Relaxed structures from a DFT study of the aqueous cleavage of the Si-N bond of Si(NHSiH3)F2-NHSiH3 (a cluster model of silicon nitride) by OH⁻; 3 further explicit waters

They can include metastable forms and fragments. Learned potentials proposed many of the starting structures.

The reactants' complex (2 F, 15 H, 2 N, 4 O and 3 Si atoms, charge -1, singlet), relaxed in B3LYP-D4 in a continuum of water:
26
pbc="F F F"
F -2.919 1.177 -0.321
Si -1.416 0.672 0.082
F -1.631 0.406 1.674
N -0.372 2.041 0.038
Si 0.503 2.668 -1.334
N -0.919 -0.651 -0.739
Si -1.381 -1.397 -2.182
O 1.935 -0.664 -0.779
O 0.953 -1.193 3.078
O 1.99 0.917 1.62
O -0.271 -2.607 1.096
H 0.942 -0.668 -0.791
H 1.954 2.786 -1.045
H 0.306 1.757 -2.483
H 0.002 4.023 -1.683
H -0.59 2.754 0.741
H -2.642 -0.864 -2.784
H -1.597 -2.865 -2.007
H -0.342 -1.278 -3.252
H 2.138 -0.155 0.032
H 1.662 -1.75 3.434
H 0.511 -1.749 2.385
H 1.619 0.194 2.182
H 1.208 1.345 1.219
H -0.536 -1.904 0.426
H -1.106 -2.996 1.396

The products' complex (2 F, 15 H, 2 N, 4 O and 3 Si atoms, charge -1, singlet), relaxed in B3LYP-D4 in a continuum of water:
26
pbc="F F F"
F -1.122 2.681 -0.152
Si -0.792 1.237 -1.071
F -0.441 -0.179 -2.035
N 0.859 1.309 -0.532
Si 1.58 2.569 0.394
N 0.12 -1.4 1.579
Si 1.78 -1.061 1.964
O -1.934 0.419 -0.161
O -0.075 -2.669 -0.942
O -1.311 1.994 -2.485
O -2.796 -2.226 -0.737
H -2.186 -0.48 -0.459
H 1.519 3.908 -0.253
H 1.01 2.716 1.758
H 3.021 2.228 0.552
H -0.447 -0.635 1.204
H 2.258 -2.185 2.808
H 1.997 0.211 2.703
H 2.588 -1.007 0.723
H 1.492 0.606 -0.905
H -0.064 -1.833 -1.452
H 0.052 -2.351 -0.01
H -1.873 -2.554 -0.862
H -1.604 2.902 -2.328
H -3.215 -2.32 -1.606
H -0.416 -1.881 2.303

An intermediate (2 F, 15 H, 2 N, 4 O and 3 Si atoms, charge -1, singlet), relaxed in B3LYP-D4 in a continuum of water:
26
pbc="F F F"
F 0.035 -1.224 1.665
Si 0.654 -0.278 0.365
F 1.257 0.664 -1.008
N 2.2 -0.102 1.13
Si 3.571 0.761 0.551
N -0.645 0.881 0.589
Si -1.617 0.997 2.018
O 0.384 -1.595 -0.67
O -0.476 0.751 -3.205
O -2.602 0.099 -1.451
O -2.126 -2.624 -0.937
H 2.299 -0.543 2.042
H 3.322 2.212 0.337
H 4.128 0.224 -0.72
H 4.635 0.641 1.585
H -0.512 1.764 0.095
H -2.587 -0.121 2.126
H -0.841 1.051 3.286
H -2.392 2.263 1.917
H 0.647 -1.425 -1.585
H 0.21 0.784 -2.51
H -1.285 0.503 -2.705
H -2.598 -0.879 -1.348
H -1.994 0.392 -0.733
H -2.472 -2.872 -0.066
H -1.197 -2.325 -0.769

An intermediate (2 F, 15 H, 2 N, 4 O and 3 Si atoms, charge -1, singlet), relaxed in B3LYP-D4 in a continuum of water:
26
pbc="F F F"
F 2.15 0.681 0.988
Si 0.554 0.273 1.173
F 0.729 0.445 2.862
N 0.102 -1.382 1.364
Si -0.051 -2.233 2.861
N 0.597 0.029 -0.831
Si 1.967 -0.875 -1.546
O -2.247 -0.555 -1.511
O 0.307 2.693 -2.163
O -0.513 1.511 1.069
O -1.912 1.973 -1.045
H -0.15 -1.926 0.542
H -1.074 -1.659 3.774
H -0.477 -3.618 2.521
H 1.224 -2.324 3.617
H -0.317 -0.364 -1.125
H 1.532 -1.433 -2.848
H 2.36 -1.971 -0.638
H 3.078 0.077 -1.748
H -2.609 -0.957 -0.708
H -0.611 2.529 -1.755
H 0.706 3.386 -1.617
H -1.069 1.697 0.229
H 0.604 0.978 -1.25
H -2.229 0.445 -1.324
H -2.65 2.579 -0.889

An intermediate (2 F, 15 H, 2 N, 4 O and 3 Si atoms, charge -1, singlet), relaxed in B3LYP-D4 in a continuum of water:
26
pbc="F F F"
F -0.287 -2.283 -1.207
Si 0.52 -0.853 -0.707
F 1.227 -0.704 -2.188
N -0.977 -0.025 -0.499
Si -2.556 -0.685 -0.719
N 1.376 -1.721 0.513
Si 1.145 -3.371 0.965
O -0.854 3.015 0.392
O 1.504 0.698 -0.238
O 0.809 2.852 -1.514
O 0.734 1.831 1.965
H -0.961 0.951 -0.198
H -2.831 -1.123 -2.113
H -2.844 -1.842 0.169
H -3.526 0.392 -0.386
H 2.082 -1.215 1.044
H 2.035 -3.63 2.129
H 1.508 -4.339 -0.103
H -0.25 -3.672 1.381
H -1.111 3.911 0.652
H 1.283 1.055 0.69
H 1.317 1.494 -0.843
H 0.083 3.002 -0.777
H 0.322 2.667 -2.331
H 0.034 2.365 1.399
H 0.219 1.231 2.525
